Relaxed point defects in Na2LiSb (P63/mmc)

Each is one defect in a periodic cell, named by the atoms that it adds and removes. Nearby atoms may have rearranged, and its site needn't be the most stable one. Unless it was free, the lattice is the bulk crystal's, which may come from another functional.

One interstitial H atom (HLi12Na24Sb12, charge +1), loosely relaxed in r2SCAN+rVV10:
49
Lattice="-9.9154 0 0 -2.4789 -4.2935 -9.5496 2.4789 -12.8805 0" pbc="T T T"
Na -7.368 -15.769 -8.75
Na -2.557 -15.78 -8.76
Na -9.911 -11.207 -8.799
Na -2.471 -7.19 -8.751
Na -4.955 -11.453 -8.74
Na -7.444 -7.157 -8.737
Sb 0.005 -14.22 -7.17
Sb -7.438 -10.014 -7.156
Sb -2.464 -10.028 -7.158
Li -4.961 -8.585 -7.18
Sb -9.913 -5.709 -7.157
Sb -4.953 -5.723 -7.154
Li -2.487 -4.42 -7.195
Li -7.443 -4.308 -7.168
Sb -4.95 -14.316 -7.138
Li -7.357 -12.84 -7.089
Li -2.568 -12.843 -7.1
Li -9.924 -8.543 -7.118
H 0.018 -15.585 -6.038
Na -4.959 -11.413 -5.575
Na -7.43 -7.152 -5.587
Na -2.489 -7.162 -5.583
Na 0.005 -11.348 -5.548
Na -9.817 -2.904 -5.547
Na -5.058 -2.908 -5.55
Na -7.421 -10.009 -3.954
Na -4.951 -14.271 -3.92
Na -0.005 -14.265 -3.865
Na -2.496 -10.016 -3.938
Na -9.926 -5.756 -3.949
Na -4.951 -5.751 -3.933
Li -7.428 -12.89 -2.386
Li -2.479 -12.879 -2.357
Sb -4.969 -11.441 -2.379
Sb -0.008 -11.446 -2.381
Li -4.948 -8.59 -2.371
Li -0.002 -8.595 -2.387
Sb -7.446 -7.17 -2.375
Sb -2.487 -7.159 -2.403
Li -7.432 -4.301 -2.395
Li -2.475 -4.297 -2.424
Sb -9.926 -2.862 -2.403
Sb -4.963 -2.856 -2.399
Na -7.44 -10.051 -0.901
Na -0.057 -5.727 -0.856
Na -2.481 -10.004 -0.832
Na -4.914 -5.713 -0.837
Na -2.475 -1.457 -0.807
Na -7.452 -1.439 -0.829

One interstitial H atom (HLi12Na24Sb12, atomic moments summing to 0.4 μB), relaxed in r2SCAN+rVV10:
49
Lattice="-9.9154 0 0 -2.4789 -4.2935 -9.5496 2.4789 -12.8805 0" pbc="T T T"
Na -9.907 -11.318 -8.783
Na -7.428 -15.76 -8.736
Na -2.479 -15.762 -8.734
Na -4.954 -11.453 -8.74
Na -7.445 -7.133 -8.732
Na -2.467 -7.112 -8.721
Sb -4.952 -14.315 -7.155
Sb 0.009 -14.21 -7.247
Li -7.405 -12.858 -7.151
Li -2.518 -12.855 -7.158
Sb -7.431 -10.011 -7.172
Sb -2.472 -10.009 -7.167
Li -4.964 -8.575 -7.182
Sb -9.903 -5.722 -7.164
Sb -4.96 -5.727 -7.169
Li -9.922 -8.557 -7.149
Li -7.444 -4.281 -7.134
Li -2.486 -4.303 -6.972
Na -4.955 -11.437 -5.593
Na 0.002 -11.408 -5.592
Na -7.436 -7.152 -5.608
Na -2.48 -7.16 -5.596
H -2.496 -3.084 -5.574
Na -9.994 -2.89 -5.564
Na -4.889 -2.89 -5.568
Na -4.962 -14.317 -3.963
Na -0.002 -14.323 -3.951
Na -7.436 -10.013 -3.967
Na -9.909 -5.72 -3.965
Na -4.965 -5.717 -3.969
Na -2.483 -10.016 -3.949
Li -2.476 -4.266 -2.528
Li -7.431 -12.879 -2.393
Li -2.477 -12.878 -2.389
Sb -4.969 -11.43 -2.393
Sb -0.007 -11.443 -2.395
Li -4.951 -8.575 -2.396
Li 0.003 -8.577 -2.398
Sb -7.442 -7.141 -2.407
Sb -2.486 -7.141 -2.409
Li -7.432 -4.282 -2.387
Sb -9.908 -2.84 -2.374
Sb -4.981 -2.841 -2.375
Na -7.444 -9.998 -0.878
Na -4.931 -5.695 -0.851
Na -2.48 -10 -0.828
Na -0.038 -5.686 -0.848
Na -2.476 -1.461 -0.827
Na -7.441 -1.411 -0.831

One interstitial H atom (HLi24Na48Sb24, charge -1), relaxed in r2SCAN+rVV10:
97
Lattice="9.9154 0 -9.5496 -4.9577 8.587 -9.5496 4.9577 8.587 9.5496" pbc="T T T"
Li 4.971 8.586 -16.715
Na 7.415 7.142 -13.498
Na 2.387 7.198 -13.474
Na 4.984 11.437 -13.512
Li 4.952 8.587 -11.954
Sb 2.528 10.035 -11.978
Li 7.431 4.3 -11.933
Sb 4.941 5.721 -11.925
Sb 7.445 10.018 -11.935
Li 7.446 12.885 -11.928
Li 0.002 8.598 -11.413
Na 7.434 7.162 -10.371
Na 4.932 11.427 -10.373
Na 2.423 7.197 -10.341
H -0.012 8.702 -9.549
Na 0.001 5.812 -8.771
Na -2.373 9.97 -8.772
Na 2.372 9.961 -8.769
Na 7.446 1.434 -8.73
Na 4.947 5.718 -8.724
Na 9.924 5.719 -8.731
Na 7.432 10.019 -8.73
Na 4.958 14.3 -8.729
Na 9.925 14.328 -8.723
Li -0.006 8.598 -7.668
Sb 4.965 2.851 -7.166
Sb 9.936 2.862 -7.179
Li 2.472 4.297 -7.169
Li 7.444 4.283 -7.168
Sb 7.445 7.149 -7.162
Li 4.944 8.572 -7.168
Li 9.914 8.586 -7.163
Sb 4.946 11.433 -7.175
Sb 9.907 11.447 -7.162
Li 2.471 12.868 -7.156
Li 7.425 12.873 -7.171
Sb 7.427 15.741 -7.167
Sb -2.522 7.133 -7.131
Sb 2.521 7.126 -7.135
Sb 0.006 11.514 -7.109
Na 7.463 1.428 -5.609
Na 4.959 5.685 -5.585
Na 9.922 5.716 -5.601
Na 0.001 5.814 -5.63
Na -2.395 9.971 -5.628
Na 2.4 9.969 -5.627
Na 7.423 10.013 -5.599
Na 4.941 14.284 -5.609
Na 9.888 14.326 -5.583
Na -0.003 2.901 -3.966
Na 7.433 7.136 -3.953
Na 12.395 7.154 -3.953
Na 4.922 11.428 -3.963
Na 9.908 11.449 -3.957
Na 4.959 2.759 -3.921
Na 2.502 7.138 -3.948
Na 0.004 11.478 -3.942
Na 2.568 15.799 -3.922
Sb 2.43 1.46 -2.432
Li 2.487 4.285 -2.386
Li 7.437 4.274 -2.391
Sb -0.006 5.733 -2.389
Sb 4.964 5.703 -2.371
Sb 9.922 5.723 -2.39
Li 0.002 8.59 -2.395
Li 4.958 8.576 -2.381
Li 9.914 8.586 -2.393
Sb 2.474 10.007 -2.387
Sb 7.432 10.004 -2.394
Sb 12.383 10.023 -2.394
Li 2.485 12.894 -2.389
Li 7.423 12.884 -2.398
Sb 0.009 14.327 -2.371
Sb 4.952 14.267 -2.415
Na 4.955 2.743 -0.767
Na 0.02 2.851 -0.827
Na 7.439 7.143 -0.825
Na 2.475 7.15 -0.821
Na 12.398 7.164 -0.825
Na 9.903 11.443 -0.827
Na 0.004 11.451 -0.818
Na 4.954 11.468 -0.828
Na 2.543 15.796 -0.785
Na 4.968 5.705 0.83
Na 2.481 10.023 0.818
Na 7.434 10.016 0.816
Li 2.494 4.29 2.398
Sb 2.48 7.169 2.388
Sb 7.444 7.168 2.383
Li 4.957 8.594 2.378
Li 9.915 8.582 2.386
Sb 4.951 11.465 2.367
Li 2.474 12.893 2.388
Na 2.488 10.028 3.948
Na 7.42 10.044 3.935
Na 4.99 5.749 3.97
Li 4.966 8.6 7.147
